Relaxed structures from a DFT study of interstitial O near the interface of amorphous HfO2 on amorphous InGaZnO4

They can include metastable forms and reference structures, such as a clean host or a free molecule. Learned potentials proposed many of the starting structures, and made any amorphous part.

A periodic cell (Ga20Hf40In20O161Zn20, charge +2), relaxed in r2SCAN:
261
Lattice="11 0 0 0 11 0 0 0 26.3517" pbc="T T T"
O 7.843 1.018 0.098
O 6.053 8.396 0.123
In 1.72 9.314 0.232
O 4.389 5.72 0.448
O 5.179 0.097 0.46
Ga 0.881 4.361 0.718
O 3.436 8.266 0.678
In 9.508 2.198 0.889
O 10.375 5.608 0.892
Zn 5.222 2.046 0.993
O 0.205 7.979 1.125
Zn 6.988 7.527 1.614
O 7.598 9.79 1.573
O 7.18 5.437 1.711
In 4.828 9.577 1.816
In 1.882 1.065 1.906
In 9.713 9.602 1.851
O 0.765 10.31 1.853
Zn 7.253 0.619 2.042
O 0.78 2.88 1.998
O 1.858 5.402 1.975
O 3.667 2.168 2.19
Ga 9.003 5.525 2.246
O 6.663 2.438 2.322
In 3.652 6.616 2.251
O 8.787 7.481 2.283
Ga 0.665 6.797 2.477
O 9.245 0.847 2.625
O 9.23 3.673 2.647
O 5.373 7.776 2.792
O 3.221 10.472 2.844
Zn 2.941 3.786 2.885
Zn 6.219 4.209 2.95
O 1.991 7.856 3.141
O 5.874 10.922 3.365
O 4.515 4.871 3.456
O 10.456 5.96 3.633
Ga 1.632 9.646 3.583
Zn 4.229 0.967 3.717
In 0.11 3.872 3.797
Zn 8.2 2.464 3.894
O 10.332 9.316 3.916
O 1.231 0.651 4.093
O 7.674 6.016 4.518
In 9.133 7.634 4.519
In 10.206 0.386 4.604
O 1.998 4.029 4.577
In 5.802 7.225 4.771
Ga 6.852 10.416 4.821
O 3.687 6.835 4.916
O 6.766 3.3 5.003
O 7.305 8.691 4.964
O 8.18 0.709 5.22
O 10.166 2.658 5.175
O 3.745 1.776 5.387
O 2.099 9.479 5.435
In 3.661 4.82 5.541
Ga 7.274 4.838 5.879
In 2.035 0.658 6.098
Zn 5.439 2.179 6.067
Ga 3.007 8.027 6.097
O 5.978 0.111 6.303
O 5.648 5.623 6.309
O 9.917 7.56 6.468
O 10.985 10.774 6.503
O 4.772 8.477 6.691
Zn 0.4 8.832 6.78
Ga 10.605 3.085 6.926
Ga 7.745 0.972 7.09
O 0.078 4.8 7.361
O 8.356 4.887 7.366
O 1.828 7.465 7.371
Ga 4.899 10.146 7.458
O 0.981 1.969 7.597
O 3.283 4.536 7.561
Ga 9.761 6.122 7.557
O 6.456 2.241 7.722
O 9.183 2.172 7.75
Zn 5.588 6.981 7.721
O 3.184 10.787 7.721
Zn 1.73 5.645 8.047
O 8.501 10.597 8.052
In 10.418 0.434 8.462
O 7.247 7.237 8.664
O 0.624 9.577 8.833
In 7.819 3.474 8.929
O 5.818 10.395 9.006
Zn 1.965 2.376 9.161
Ga 4.192 4.567 9.24
In 7.622 9.162 9.219
O 4.553 6.479 9.259
O 10.328 6.701 9.274
Ga 2.394 10.079 9.258
Zn 5.496 1.411 9.391
O 3.885 2.713 9.547
O 6.087 4.464 9.982
Ga 10.947 8.343 10.046
O 3.635 8.948 9.996
O 2.436 5.445 10.059
O 2.025 0.542 10.27
O 7.197 1.968 10.298
O 10.072 0.974 10.447
O 9.216 3.97 10.41
In 6.356 6.586 10.545
Ga 3.182 7.176 10.516
O 9.312 9.01 10.576
Ga 9.698 5.707 10.71
O 1.249 2.901 10.934
Ga 4.969 9.818 11.046
O 4.876 0.643 11.099
O 1.424 7.909 11.077
O 6.531 8.766 11.055
In 8.279 0.587 11.384
Zn 0.589 0.417 11.586
In 3.289 1.855 11.56
Zn 6.486 3.261 11.648
Ga 1.793 4.532 11.62
O 8.223 6.376 11.558
O 0.076 5.291 11.858
O 4.558 6.774 11.883
In 10.233 3.186 12.121
O 3.533 3.942 12.095
In 8.629 8.365 12.529
O 0.229 9.851 12.613
O 6.637 1.558 12.826
O 4.395 9.507 12.808
Ga 4.48 5.25 12.898
O 8.052 2.116 13.033
Ga 1.047 8.243 12.973
O 8.224 10.4 13.036
O 6.173 4.477 13.118
O 10.751 1.486 13.157
O 2.613 0.978 13.307
O 2.034 6.607 13.425
O 10.389 7.406 13.377
O 1.184 3.836 13.539
Zn 5.561 8.228 13.503
Zn 7.833 5.625 13.595
O 7.216 7.468 13.741
O 9.465 4.452 13.861
Zn 10.137 10.669 13.949
Hf 0.204 5.633 14.104
Zn 3.261 10.282 14.131
Hf 1.362 2.048 14.464
Hf 7.292 0.924 14.746
O 4.253 5.475 14.726
O 1.87 8.795 14.7
O 5.569 2.24 15.236
Hf 2.972 7.076 15.269
O 4.726 8.152 15.303
Hf 5.673 4.214 15.424
O 0.588 0.251 15.499
O 8.876 10.818 15.458
O 7.386 5.113 15.564
O 8.341 2.307 15.805
O 1.631 5.601 15.824
O 5.983 10.778 15.798
O 2.794 2.533 15.869
O 0.021 2.745 15.917
O 10.173 5.954 15.867
O 3.26 10.672 16.042
Hf 9.168 4.203 16.153
Hf 9.938 1.102 16.585
Hf 4.415 1.21 16.582
Hf 1.292 9.707 16.702
Hf 5.803 8.981 16.809
O 7.483 8.001 16.951
O 2.369 7.828 17.128
O 10.766 8.23 17.115
O 5.422 4.341 17.369
Hf 0.548 6.374 17.414
Hf 1.717 3.331 17.477
O 10.851 4.309 17.643
O 8.29 4.627 17.935
O 5.033 7.383 17.928
O 10.448 10.576 17.858
O 5.795 1.449 18.073
Hf 9.025 8.749 18.146
Hf 6.741 6.091 18.188
O 9.312 1.967 18.325
O 3.443 2.283 18.281
O 2.224 10.258 18.351
O 2.078 5.129 18.545
O 5.064 9.902 18.544
O 7.923 10.389 18.581
O 1.002 1.962 18.674
Hf 3.49 8.487 19.024
Hf 5.193 3.222 19.156
O 8.099 7.188 19.224
Hf 9.788 3.783 19.3
O 10.564 6.11 19.312
Hf 9.633 0.422 19.662
Hf 2.509 0.829 19.704
O 5.824 5.302 19.745
O 1.636 7.766 19.705
Hf 6.278 0.233 19.766
O 9.954 8.903 19.995
O 6.805 2.497 20.173
O 4.519 1.251 20.391
Hf 1.362 5.75 20.361
O 8.595 4.787 20.541
O 0.474 0.168 20.632
O 2.945 9.912 20.631
O 0.392 4.024 20.721
O 4.238 7.596 20.675
O 9.632 2.217 20.792
O 4.134 3.821 20.785
O 8.072 0.163 20.945
Hf 9.247 6.697 20.914
Hf 0.767 9.111 21.055
O 2.236 1.993 21.4
O 5.952 9.907 21.464
Hf 4.657 5.708 21.593
Hf 7.53 3.519 21.739
O 0.144 7.015 21.76
Hf 0.342 2.243 21.88
O 7.878 7.816 21.876
O 2.528 5.914 21.984
Hf 4.096 2.323 22.311
O 6.496 5.178 22.314
Hf 4.15 9.202 22.256
Hf 7.882 9.769 22.411
O 2.055 8.67 22.624
O 10.035 9.551 22.59
O 4.003 0.214 22.836
O 6.139 2.406 22.885
O 8.948 5.637 22.874
O 5.071 7.362 23.107
O 4.133 4.278 23.205
O 8.676 2.899 23.296
Hf 1.51 6.935 23.446
O 0.58 0.814 23.466
O 0.377 3.399 23.528
Hf 7.24 6.708 23.558
O 8.482 0.107 24.047
O 7.234 8.745 24.131
O 3.245 2.115 24.294
Hf 9.674 4.417 24.369
Hf 10.381 10.419 24.389
O 3.943 9.258 24.518
O 6.094 0.296 24.564
Hf 7.265 1.996 24.586
O 0.073 6.022 24.617
O 2.942 6.323 24.715
Hf 4.095 0.237 24.866
O 5.861 5.816 24.899
O 0.576 8.635 24.899
Hf 1.179 2.066 25.009
Hf 3.991 4.339 25.163
O 8.459 6.321 25.281
Hf 4.557 7.417 25.322
O 5.566 3.059 25.718
O 8.236 3.571 25.671
Hf 7.245 10.014 25.778
O 10.759 0.823 25.937
O 10.746 3.359 25.936
Hf 10.132 7.272 25.886
O 9.27 9.256 25.946
O 2.26 3.687 26.012
O 2.361 0.387 26.111
Zn 6.863 4.844 26.259

A periodic cell (Ga20Hf40In20O161Zn20, charge -1, net moment 1 μB), relaxed in r2SCAN:
261
Lattice="11 0 0 0 11 0 0 0 26.3517" pbc="T T T"
O 7.86 1.078 0.052
O 6.054 8.441 0.098
In 1.728 9.36 0.254
O 5.198 0.123 0.447
O 4.391 5.756 0.441
Ga 0.874 4.423 0.714
O 3.437 8.303 0.689
In 9.483 2.224 0.878
O 10.366 5.647 0.863
Zn 5.247 2.06 0.988
O 0.208 8.015 1.144
O 7.625 9.817 1.542
Zn 6.995 7.545 1.574
O 7.199 5.473 1.673
In 4.858 9.613 1.81
In 1.871 1.122 1.872
In 9.695 9.615 1.885
O 0.732 10.365 1.855
O 0.841 2.972 2.026
O 1.855 5.491 1.955
Zn 7.276 0.629 2.087
O 3.666 2.216 2.163
Ga 9.013 5.559 2.22
In 3.668 6.646 2.24
O 6.669 2.459 2.317
O 8.79 7.499 2.31
Ga 0.678 6.862 2.518
O 9.243 3.711 2.626
O 9.257 0.911 2.664
O 3.208 10.552 2.738
Zn 2.879 3.824 2.838
Zn 6.218 4.228 2.848
O 5.395 7.8 2.767
O 1.983 7.937 3.186
O 4.521 4.84 3.396
O 5.833 10.912 3.403
O 10.47 5.983 3.639
Ga 1.662 9.754 3.56
Zn 4.216 1.013 3.694
In 0.078 3.885 3.834
Zn 8.195 2.471 3.869
O 10.313 9.329 3.962
O 1.213 0.724 4.095
O 7.674 5.969 4.523
In 9.118 7.616 4.519
In 10.204 0.392 4.649
O 1.976 4.123 4.568
In 5.831 7.205 4.739
O 3.738 6.82 4.791
Ga 6.82 10.392 4.838
O 6.776 3.232 5.037
O 7.297 8.67 4.954
O 10.087 2.639 5.161
O 8.171 0.64 5.27
O 2.302 9.662 5.33
O 3.752 1.866 5.361
In 3.747 4.77 5.45
Ga 7.244 4.785 5.872
Ga 2.994 8.074 5.872
In 2.042 0.735 6.131
Zn 5.46 2.099 6.077
O 5.943 0.035 6.335
O 5.631 5.606 6.281
O 9.738 7.53 6.522
O 0.015 10.775 6.564
O 4.716 8.43 6.67
Zn 0.237 8.804 6.763
Ga 10.549 3.003 6.932
O 1.675 7.417 6.932
Ga 7.773 0.894 7.134
O 10.874 4.798 7.153
O 8.197 4.834 7.441
Zn 1.573 5.584 7.385
O 1.043 2.098 7.528
O 3.24 4.728 7.478
Ga 4.856 10.077 7.48
Ga 9.567 6.083 7.599
O 6.441 2.116 7.738
Zn 5.486 6.942 7.718
O 3.164 10.756 7.731
O 9.165 2.12 7.835
O 8.523 10.507 8.068
In 10.439 0.363 8.625
O 7.152 7.273 8.664
O 0.536 9.219 8.718
In 7.635 3.392 8.957
O 3.815 2.757 9.146
O 5.753 10.366 9.064
Ga 4.08 4.606 9.244
Ga 2.236 9.965 9.152
Zn 1.976 2.238 9.316
O 4.421 6.517 9.256
O 10.211 6.482 9.317
In 7.602 9.165 9.302
Zn 5.205 1.417 9.359
O 1.349 0.419 9.762
O 5.992 4.53 9.926
O 3.462 8.87 9.943
Ga 10.886 8.125 10.028
O 6.777 1.996 10.412
O 2.581 5.235 10.382
In 6.297 6.572 10.518
O 9.748 0.873 10.553
O 8.822 3.923 10.621
Ga 3.092 7.076 10.586
O 9.296 8.842 10.588
O 4.141 0.552 10.774
Ga 9.589 5.592 10.824
O 0.971 2.732 10.948
Ga 4.782 9.813 10.933
O 1.344 7.74 11.087
O 6.386 8.776 11.1
Zn 0.522 0.606 11.523
In 7.923 0.649 11.5
O 8.139 6.387 11.625
Ga 1.792 4.166 11.714
Zn 6.998 3.461 11.768
O 10.992 5.118 11.909
O 4.559 6.709 11.922
O 3.671 3.629 12.233
In 10.024 3.098 12.301
In 4.418 1.682 12.5
In 8.646 8.371 12.565
O 0.454 9.954 12.586
O 4.154 9.401 12.677
O 6.119 0.655 12.91
O 8.171 2.246 12.9
Ga 4.476 5.139 12.866
Ga 1.086 8.293 12.961
O 8.387 10.391 13.063
O 6.222 4.518 13.177
O 10.913 1.493 13.261
Zn 5.506 8.23 13.297
O 10.426 7.441 13.358
O 2.043 6.687 13.477
O 2.844 0.945 13.57
O 1.315 3.888 13.589
Zn 7.801 5.773 13.72
O 7.184 7.609 13.81
Zn 10.239 10.69 13.88
O 9.436 4.563 13.974
Hf 0.235 5.662 14.1
Zn 3.307 10.157 14.245
Hf 1.468 2.057 14.498
Hf 7.362 0.937 14.565
O 4.257 5.473 14.701
O 1.842 8.817 14.796
O 5.576 2.285 15.086
O 4.704 8.236 15.175
Hf 2.993 7.091 15.288
Hf 5.686 4.249 15.422
O 8.969 10.899 15.404
O 0.71 0.315 15.596
O 8.394 2.389 15.722
O 7.356 5.242 15.674
O 1.664 5.608 15.849
O 6.111 10.872 15.823
O 2.885 2.588 15.918
O 0.113 2.799 15.922
O 10.22 6.02 15.882
Hf 9.182 4.259 16.158
O 3.442 10.615 16.162
Hf 9.978 1.167 16.55
Hf 4.513 1.25 16.566
Hf 5.763 9.058 16.725
Hf 1.279 9.719 16.746
O 7.468 8.119 16.926
O 10.771 8.267 17.149
O 2.38 7.837 17.159
O 5.391 4.317 17.354
Hf 0.574 6.408 17.423
Hf 1.747 3.36 17.492
O 10.866 4.348 17.641
O 5.028 7.411 17.842
O 8.299 4.66 17.95
O 10.439 10.621 17.852
O 5.835 1.5 18.071
Hf 6.734 6.131 18.131
Hf 9.01 8.803 18.136
O 9.322 2.025 18.293
O 3.455 2.296 18.313
O 2.211 10.279 18.386
O 5.106 9.92 18.547
O 2.096 5.153 18.566
O 7.955 10.453 18.611
O 1.008 2.005 18.7
Hf 3.525 8.523 19.01
Hf 5.205 3.248 19.166
O 8.095 7.219 19.18
Hf 9.798 3.835 19.293
O 10.582 6.139 19.312
Hf 9.637 0.492 19.637
Hf 2.537 0.872 19.704
O 5.82 5.343 19.695
O 1.658 7.801 19.717
Hf 6.291 0.266 19.763
O 9.958 8.889 19.995
O 6.835 2.557 20.174
O 4.551 1.301 20.404
Hf 1.375 5.791 20.372
O 8.613 4.842 20.536
O 0.469 0.2 20.632
O 2.983 9.956 20.632
O 0.407 4.067 20.737
O 4.264 7.628 20.651
O 9.649 2.271 20.773
O 4.148 3.866 20.797
Hf 9.255 6.756 20.89
O 8.095 0.218 20.953
Hf 0.772 9.15 21.046
O 2.25 2.026 21.404
O 5.974 9.947 21.46
Hf 4.672 5.755 21.583
Hf 7.549 3.58 21.738
O 0.152 7.045 21.762
Hf 0.354 2.282 21.872
O 7.889 7.86 21.859
O 2.546 5.963 21.986
Hf 4.117 2.368 22.323
O 6.508 5.237 22.282
Hf 4.169 9.255 22.256
Hf 7.896 9.813 22.402
O 2.063 8.719 22.613
O 10.064 9.574 22.589
O 4.012 0.254 22.846
O 6.155 2.461 22.875
O 8.95 5.669 22.873
O 5.078 7.42 23.093
O 4.147 4.323 23.215
O 8.706 2.933 23.28
Hf 1.527 6.988 23.447
O 0.59 0.858 23.461
O 0.392 3.439 23.527
Hf 7.247 6.756 23.556
O 8.511 0.15 24.02
O 7.256 8.794 24.12
O 3.256 2.158 24.304
Hf 9.686 4.466 24.36
Hf 10.394 10.456 24.385
O 6.114 0.335 24.544
O 3.946 9.297 24.521
Hf 7.294 2.027 24.574
O 0.091 6.063 24.61
O 2.948 6.367 24.706
Hf 4.114 0.274 24.867
O 5.888 5.87 24.88
O 0.608 8.673 24.906
Hf 1.189 2.109 25.004
Hf 4.001 4.386 25.179
O 8.482 6.392 25.268
Hf 4.573 7.448 25.323
O 8.244 3.628 25.64
O 5.574 3.099 25.717
Hf 7.263 10.063 25.786
O 10.778 0.861 25.934
O 10.749 3.386 25.948
Hf 10.152 7.32 25.88
O 9.294 9.296 25.921
O 2.254 3.741 26.009
O 2.364 0.425 26.104
Zn 6.856 4.872 26.231

A periodic cell (Ga20Hf40In20O161Zn20, charge -1, net moment 1 μB), relaxed in r2SCAN:
261
Lattice="11 0 0 0 11 0 0 0 26.3517" pbc="T T T"
O 7.863 1.08 0.035
O 6.066 8.45 0.1
In 1.779 9.37 0.301
O 5.217 0.137 0.434
O 4.47 5.711 0.433
Ga 0.905 4.513 0.74
O 3.454 8.255 0.766
In 9.421 2.287 0.863
O 10.38 5.67 0.861
Zn 5.243 2.084 1.004
O 0.289 8.032 1.219
Zn 7.031 7.582 1.585
O 7.618 9.84 1.552
O 7.22 5.495 1.714
In 1.861 1.198 1.76
In 4.889 9.617 1.804
In 9.7 9.656 1.905
O 0.728 10.432 1.863
O 1.905 5.632 1.981
Zn 7.275 0.643 2.088
O 3.648 2.261 2.141
O 0.952 3.105 2.106
O 6.729 2.479 2.247
Ga 9.047 5.608 2.214
In 3.841 6.542 2.257
O 8.824 7.532 2.289
O 9.261 3.756 2.634
O 3.216 10.643 2.584
O 9.26 0.966 2.664
Ga 0.761 6.965 2.657
O 5.462 7.831 2.788
Zn 2.793 3.854 2.857
Zn 6.319 4.213 2.921
O 4.533 4.676 3.345
O 5.807 10.96 3.395
O 1.89 8.111 3.513
Ga 1.746 9.972 3.562
Zn 4.186 1.065 3.67
O 10.479 6.039 3.659
Zn 8.241 2.448 3.868
In 0.025 3.924 3.876
O 10.188 9.386 3.984
O 1.221 0.789 4.12
In 9.096 7.64 4.547
O 7.663 6 4.578
O 3.801 6.718 4.591
In 10.204 0.396 4.679
O 1.869 4.393 4.664
In 5.835 7.245 4.819
Ga 6.803 10.419 4.818
O 6.8 3.264 4.971
O 7.295 8.711 4.968
O 10.085 2.59 5.151
O 2.744 9.915 5.196
O 8.155 0.652 5.287
O 3.767 2.076 5.32
In 3.87 4.595 5.396
Ga 2.891 8.092 5.404
Ga 7.25 4.78 5.909
Zn 5.519 2.072 6.029
In 2.094 0.754 6.169
O 5.875 0.041 6.29
O 5.606 5.536 6.292
O 1.537 7.466 6.416
Zn 1.415 5.58 6.467
O 4.667 8.314 6.546
O 9.626 7.537 6.587
O 0.082 10.733 6.558
Zn 0.163 8.772 6.759
Ga 10.538 2.971 6.931
O 10.76 4.785 6.934
Ga 7.782 0.866 7.157
O 3.011 4.864 7.263
Ga 4.817 9.964 7.367
O 1.046 2.087 7.532
O 8.177 4.773 7.482
Ga 9.536 6.041 7.609
O 6.471 2.119 7.707
Zn 5.348 6.887 7.727
O 9.193 2.064 7.848
O 3.187 10.739 7.759
O 8.555 10.464 8.043
In 10.46 0.311 8.627
O 7.076 7.16 8.618
O 0.644 9.077 8.68
O 5.766 10.149 8.936
In 7.697 3.338 9.022
Ga 3.573 4.656 9.012
O 3.758 2.856 9.139
In 7.621 9.04 9.188
Ga 2.287 9.911 9.172
Zn 5.184 1.511 9.252
Zn 1.981 2.152 9.349
O 4.396 6.326 9.294
O 10.216 6.419 9.312
O 1.329 0.333 9.759
Ga 10.91 8.061 10.006
O 3.483 8.787 10.006
O 6.306 4.456 10.201
O 6.788 1.851 10.358
O 2.381 5.259 10.381
In 6.314 6.499 10.526
O 9.317 8.812 10.526
O 4.148 0.48 10.571
O 9.776 0.828 10.556
O 9.047 3.79 10.583
Ga 3.065 7.022 10.65
Ga 9.628 5.516 10.819
Ga 4.907 9.782 10.779
O 1.075 2.605 11.041
O 6.472 8.707 11.042
O 1.331 7.758 11.141
In 7.951 0.568 11.439
Zn 0.521 0.606 11.559
O 8.198 6.327 11.631
Zn 6.874 3.419 11.765
Ga 1.75 4.133 11.757
O 10.997 5.078 11.97
O 4.524 6.721 11.957
O 3.636 3.654 12.236
In 4.189 1.624 12.264
In 9.931 3.08 12.385
In 8.626 8.331 12.498
O 0.373 9.95 12.612
O 4.492 9.693 12.709
O 5.965 0.696 12.889
O 7.985 2.178 12.898
Ga 4.476 5.136 12.895
Ga 1.024 8.289 12.993
O 8.277 10.361 13.054
O 10.789 1.49 13.33
O 6.2 4.501 13.264
O 10.396 7.418 13.394
Zn 5.564 8.255 13.351
O 2.731 0.907 13.488
O 2.015 6.67 13.501
O 1.295 3.853 13.648
Zn 7.804 5.746 13.73
O 7.224 7.573 13.806
Zn 10.144 10.655 13.888
O 9.408 4.509 14.007
Hf 0.225 5.641 14.123
Zn 3.331 10.162 14.24
Hf 1.424 2.019 14.518
Hf 7.313 0.935 14.608
O 4.23 5.46 14.735
O 1.873 8.832 14.76
O 5.586 2.274 15.165
O 4.684 8.234 15.195
Hf 2.986 7.078 15.294
Hf 5.683 4.245 15.441
O 8.903 10.875 15.417
O 0.66 0.287 15.598
O 8.367 2.364 15.728
O 7.353 5.235 15.728
O 6.062 10.844 15.815
O 2.848 2.544 15.926
O 1.648 5.602 15.87
O 10.198 5.992 15.903
O 0.082 2.774 15.964
Hf 9.173 4.236 16.199
O 3.386 10.634 16.153
Hf 9.946 1.138 16.558
Hf 4.49 1.24 16.597
Hf 5.759 9.03 16.745
Hf 1.295 9.722 16.751
O 7.466 8.101 16.95
O 10.77 8.264 17.15
O 2.374 7.842 17.159
O 5.384 4.332 17.385
Hf 0.566 6.404 17.436
Hf 1.736 3.353 17.506
O 10.865 4.347 17.667
O 5.027 7.408 17.873
O 10.437 10.615 17.866
O 8.3 4.638 17.992
O 5.837 1.499 18.089
Hf 6.744 6.123 18.138
Hf 9.014 8.796 18.153
O 9.327 2.019 18.305
O 3.454 2.294 18.322
O 2.206 10.285 18.403
O 5.096 9.932 18.546
O 2.095 5.151 18.578
O 7.955 10.447 18.622
O 1.008 2.021 18.744
Hf 3.527 8.527 19.029
Hf 5.211 3.253 19.176
O 8.113 7.208 19.195
Hf 9.808 3.829 19.32
O 10.595 6.147 19.334
Hf 9.651 0.487 19.652
Hf 2.537 0.875 19.725
O 5.838 5.347 19.72
O 1.67 7.806 19.736
Hf 6.299 0.275 19.773
O 9.968 8.902 20.013
O 6.84 2.56 20.188
O 4.552 1.308 20.42
Hf 1.39 5.796 20.386
O 8.637 4.843 20.57
O 2.99 9.96 20.649
O 0.48 0.203 20.652
O 4.278 7.643 20.672
O 9.656 2.269 20.796
O 4.149 3.879 20.801
O 0.414 4.078 20.763
Hf 9.271 6.761 20.911
O 8.105 0.224 20.96
Hf 0.782 9.155 21.071
O 2.253 2.036 21.425
O 5.982 9.961 21.479
Hf 4.694 5.766 21.591
Hf 7.549 3.592 21.753
O 0.17 7.056 21.783
Hf 0.358 2.3 21.891
O 7.907 7.879 21.869
O 2.562 5.975 22.003
Hf 4.121 2.382 22.326
O 6.53 5.259 22.297
Hf 4.181 9.265 22.273
Hf 7.916 9.828 22.418
O 2.078 8.729 22.641
O 10.093 9.584 22.619
O 4.005 0.266 22.863
O 6.155 2.468 22.878
O 8.98 5.702 22.898
O 5.084 7.443 23.119
O 4.168 4.34 23.211
O 8.692 2.982 23.321
O 0.595 0.886 23.48
Hf 1.547 6.994 23.466
O 0.383 3.468 23.55
Hf 7.285 6.777 23.579
O 8.537 0.159 24.029
O 7.29 8.806 24.137
O 3.271 2.203 24.324
Hf 9.687 4.517 24.412
Hf 10.417 10.478 24.413
O 6.13 0.338 24.524
Hf 7.285 2.05 24.588
O 0.118 6.093 24.649
O 3.952 9.309 24.568
O 2.97 6.361 24.732
Hf 4.129 0.292 24.874
O 5.93 5.885 24.879
Hf 1.181 2.159 25.009
O 0.636 8.7 24.958
Hf 4.01 4.372 25.169
O 8.53 6.422 25.287
Hf 4.597 7.447 25.328
O 5.591 3.094 25.706
O 8.25 3.651 25.696
Hf 7.273 10.084 25.79
Hf 10.195 7.356 25.94
O 10.783 0.919 25.954
O 10.775 3.428 25.998
O 2.263 3.774 26.041
O 9.322 9.325 25.966
O 2.36 0.44 26.077
Zn 6.821 4.881 26.285
